Relaxed crystal structures

MnFe2 (Cmcm), relaxed in r2SCAN:
{"group": "Cmcm", "cell": {"a": 3.714, "b": 11.014, "c": 3.758}, "sites": [["Mn", "4c", 0, 0.0815, 0.25], ["Fe", "4c", 0, 0.4054, 0.25], ["Fe", "4c", 0, 0.7497, 0.25]]}

Fe4Ir (R-3m), relaxed in r2SCAN:
{"group": "R-3m", "cell": {"a": 4.129, "c": 12.679}, "sites": [["Ir", "3a", 0, 0, 0], ["Fe", "6c", 0, 0, 0.2002], ["Fe", "6c", 0, 0, 0.4026]]}
